Relaxed point defects in Tb2Ir2Hg (C2/c)

Each is one defect in a periodic cell, named by the atoms that it adds and removes. Nearby atoms may have rearranged, and its site needn't be the most stable one. Unless it was free, the lattice is the bulk crystal's, which may come from another functional.

One Tb vacancy (Hg12Ir24Tb23), relaxed in PBEsol:
59
Lattice="-9.9668 0 -0.0061 7.6543 8.0495 -7.7954 7.6543 -8.0495 -7.7954" pbc="T T T"
Hg 4.753 -1.723 -13.694
Hg 9.632 0.913 -13.631
Tb 7.882 -1.713 -12.904
Tb 3.072 0.877 -12.931
Ir 2.688 -1.806 -11.875
Ir 2.644 3.515 -11.841
Ir 7.643 0.867 -11.737
Ir 5.361 -3.5 -11.576
Ir 10.376 -0.86 -11.564
Ir 5.404 1.874 -11.522
Tb 10.006 -3.535 -10.552
Tb 10.041 1.8 -10.558
Tb 5.053 -0.85 -10.528
Tb 5.075 4.511 -10.536
Hg 3.299 -3.627 -9.773
Hg 3.334 1.738 -9.759
Hg 8.305 4.385 -9.799
Hg 8.329 -0.937 -9.738
Tb 6.577 -3.52 -8.965
Tb 1.617 -0.867 -8.964
Tb 6.621 1.821 -8.951
Tb 1.601 4.489 -8.965
Tb 1.499 -6.26 -8.874
Ir 6.245 -6.123 -7.975
Ir 1.27 -3.528 -7.956
Ir 6.282 -0.833 -7.914
Ir 1.318 1.833 -7.923
Ir 6.29 4.534 -7.943
Ir 1.348 7.145 -7.94
Ir 4.006 -7.193 -7.675
Ir -1.028 -4.463 -7.733
Ir 4.029 -1.843 -7.675
Ir -0.928 0.827 -7.65
Ir 4.038 3.523 -7.663
Ir -0.877 6.094 -7.741
Tb 3.705 -4.511 -6.664
Tb -1.25 -1.841 -6.665
Tb -1.224 3.552 -6.667
Tb 3.734 6.237 -6.655
Tb 3.723 0.861 -6.633
Hg -2.958 -4.468 -5.855
Hg 1.985 -1.76 -5.87
Hg -2.974 0.941 -5.838
Hg 2.006 3.637 -5.843
Tb 0.208 -4.61 -5.141
Tb -4.686 -1.826 -5.059
Tb -4.684 3.56 -5.077
Tb 0.271 0.867 -5.032
Ir -0.039 3.556 -4.053
Ir -0.032 -1.868 -4.042
Ir -5.029 0.844 -4.033
Ir 2.692 -3.556 -3.815
Ir -2.253 -0.832 -3.757
Ir 2.69 1.835 -3.742
Tb 2.396 -0.897 -2.784
Tb -2.618 1.839 -2.722
Hg -4.294 -0.936 -1.964
Hg 0.659 1.734 -1.915
Tb -0.977 -0.809 -1.106
